Relaxed structures from a DFT study of a free-standing (011) film of 8 cation layers cut from polar orthorhombic (Pca21) ZrO2; polar axis c, at -3% biaxial strain, with 1 × (OH⁻ added on the positive face and H⁺ added on the negative face) per 36 Å² cell

They can include metastable forms, forms that only their symmetry keeps from distorting, and reference structures, such as a clean host or a free molecule. Many lattices were held, and may come from another functional. Learned potentials proposed many of the starting structures, and made any amorphous part.

A film (2 H, 33 O and 16 Zr atoms), relaxed in r2SCAN+rVV10:
51
Lattice="5.115 0 0 0 6.9597 0 0 0 30.7" pbc="T T F"
H 4.439 0.015 6.994
O 4.882 6.602 7.755
Zr 0.062 0.198 9.607
O 1.29 1.845 9.617
O 3.877 1.786 9.565
O 0.872 5.245 10.023
Zr 0.005 3.396 10.185
O 3.401 4.375 10.155
Zr 2.654 1.728 11.232
O 3.821 6.855 11.263
Zr 2.352 5.345 11.515
O 1.232 0.246 11.614
O 1.545 3.396 11.9
O 4.352 2.65 11.977
Zr 4.878 0.062 13.193
O 3.747 5.069 13.189
O 3.066 1.045 13.519
O 1.201 5.412 13.486
Zr 0.139 3.586 13.575
O 0.625 1.63 14.128
Zr 2.716 5.243 15.075
O 3.869 3.351 15.175
O 4.398 6.484 15.242
Zr 2.369 1.7 15.293
O 1.367 3.625 15.389
O 1.736 6.788 15.917
O 3.66 1.489 17.031
Zr 4.885 3.36 17.027
O 3.489 5.094 17.108
Zr 0.025 6.778 17.149
O 1.097 1.8 17.337
O 0.887 4.931 17.714
O 3.913 3.306 18.823
Zr 2.622 1.614 18.878
Zr 2.55 4.993 18.968
O 3.93 6.784 19.016
O 1.392 6.901 19.18
O 1.535 3.226 19.674
Zr 5.011 6.785 20.767
O 3.758 1.68 20.853
O 3.816 4.909 20.866
Zr 0.208 3.294 21.284
O 1.238 5.268 21.282
O 1.133 1.325 21.482
Zr 2.749 1.572 22.646
Zr 2.752 5.017 22.63
O 4.043 6.779 22.677
O 1.518 3.337 22.897
O 3.969 3.291 22.965
O 1.814 6.745 23.698
H 0.842 6.755 23.706

A film (2 H, 33 O and 16 Zr atoms), relaxed in r2SCAN+rVV10:
51
Lattice="5.115 0 0 0 6.9597 0 0 0 30.6" pbc="T T F"
H 0.149 6.074 6.979
O 4.994 6.691 7.657
Zr 0.087 0.23 9.524
O 3.891 1.807 9.491
O 1.308 1.882 9.536
O 0.877 5.254 9.937
Zr 0.014 3.411 10.119
O 3.405 4.387 10.071
Zr 2.662 1.746 11.148
O 3.822 6.87 11.177
Zr 2.358 5.362 11.426
O 1.226 0.264 11.505
O 1.551 3.414 11.826
O 4.356 2.661 11.907
Zr 4.879 0.083 13.104
O 3.753 5.087 13.102
O 3.061 1.049 13.437
O 1.206 5.439 13.398
Zr 0.145 3.61 13.496
O 0.625 1.649 14.046
Zr 2.721 5.268 14.987
O 3.869 3.37 15.089
Zr 2.37 1.721 15.209
O 4.406 6.499 15.155
O 1.369 3.649 15.303
O 1.741 6.809 15.836
O 3.665 1.508 16.944
Zr 4.887 3.38 16.94
O 3.492 5.116 17.022
Zr 0.028 6.797 17.064
O 1.101 1.823 17.249
O 0.89 4.95 17.629
O 3.915 3.326 18.735
Zr 2.626 1.634 18.791
Zr 2.553 5.013 18.881
O 3.932 6.804 18.93
O 1.394 6.922 19.091
O 1.539 3.246 19.587
Zr 5.017 6.806 20.679
O 3.765 1.701 20.767
O 3.824 4.928 20.779
Zr 0.214 3.314 21.198
O 1.246 5.29 21.194
O 1.14 1.344 21.395
Zr 2.759 5.038 22.542
Zr 2.756 1.591 22.559
O 4.049 6.799 22.59
O 1.524 3.357 22.809
O 3.975 3.311 22.88
H 0.849 6.775 23.621
O 1.821 6.765 23.612

A film (2 H, 33 O and 16 Zr atoms), relaxed in r2SCAN+rVV10:
51
Lattice="5.115 0 0 0 6.9597 0 0 0 30.3" pbc="T T F"
H 4.439 6.956 6.977
O 4.885 6.579 7.735
O 3.91 1.793 9.52
Zr 0.089 0.203 9.575
O 1.32 1.854 9.572
O 0.896 5.25 10
Zr 0.037 3.398 10.164
O 3.423 4.349 10.15
Zr 2.683 1.735 11.178
O 3.844 6.866 11.221
Zr 2.38 5.361 11.493
O 1.254 0.267 11.581
O 1.569 3.395 11.872
O 4.378 2.613 11.96
O 3.79 5.094 13.133
Zr 4.914 0.061 13.176
O 1.248 5.43 13.439
Zr 0.151 3.609 13.534
O 3.103 0.951 13.559
O 0.635 1.626 14.142
O 3.86 3.378 15.054
Zr 2.73 5.258 15.051
Zr 2.4 1.793 15.265
O 1.324 3.698 15.34
O 4.51 6.304 15.315
O 1.907 6.829 15.976
O 3.759 1.635 16.904
Zr 4.926 3.472 16.977
Zr 0.131 0.068 17.089
O 1.204 1.924 17.19
O 3.184 4.625 17.159
O 0.652 5.105 17.77
O 3.895 6.841 18.73
Zr 2.703 1.753 18.78
Zr 2.401 5.253 18.926
O 1.34 0.16 19.04
O 4.418 2.942 19.049
O 1.83 3.366 19.612
O 3.724 5.132 20.625
Zr 4.945 6.927 20.574
O 3.245 1.189 20.813
O 1.195 5.384 20.929
Zr 0.082 3.544 20.956
O 0.715 1.602 21.375
Zr 2.651 5.167 22.446
Zr 2.397 1.764 22.517
O 3.843 3.338 22.534
O 4.449 6.448 22.67
O 1.396 3.597 22.781
H 0.148 6.566 23.201
O 1.957 6.903 23.323

A film (2 H, 33 O and 16 Zr atoms), relaxed in r2SCAN+rVV10:
51
Lattice="5.115 0 0 0 6.9597 0 0 0 30.7" pbc="T T F"
H 4.372 6.896 7.008
O 5.059 6.856 7.673
Zr 0.099 6.851 9.604
O 1.306 1.646 9.715
O 3.92 1.743 9.664
O 3.92 5 9.666
O 1.306 5.101 9.713
Zr 0.121 3.372 9.978
Zr 2.681 1.614 11.258
Zr 2.68 5.132 11.258
O 4.033 6.853 11.412
O 4.022 3.372 11.621
O 1.44 3.374 11.676
O 1.472 6.853 11.69
O 3.5 1.586 13.328
O 3.501 5.161 13.328
Zr 5 6.853 13.27
Zr 5.051 3.373 13.438
O 0.922 1.613 13.746
O 0.922 5.134 13.746
Zr 2.559 1.617 15.169
O 4.026 3.374 15.232
Zr 2.56 5.131 15.168
O 4.078 6.854 15.215
O 1.492 3.374 15.579
O 1.553 6.854 15.677
O 3.505 1.641 17.092
Zr 5.012 3.375 17.103
O 3.505 5.11 17.092
Zr 5.004 6.854 17.083
O 0.911 1.639 17.558
O 0.911 5.111 17.558
Zr 2.563 1.64 18.959
O 4.052 3.376 18.986
Zr 2.564 5.112 18.959
O 4.073 6.855 18.983
O 1.538 3.376 19.476
O 1.569 6.856 19.503
O 3.567 1.636 20.84
O 3.567 5.116 20.84
Zr 4.941 3.376 20.918
Zr 4.994 6.855 20.911
O 0.97 1.664 21.463
O 0.969 5.089 21.464
Zr 2.595 1.56 22.723
Zr 2.595 5.196 22.724
O 4.01 6.857 22.682
O 3.963 3.376 22.767
O 1.721 6.858 23.471
O 1.644 3.378 23.615
H 0.672 3.378 23.692
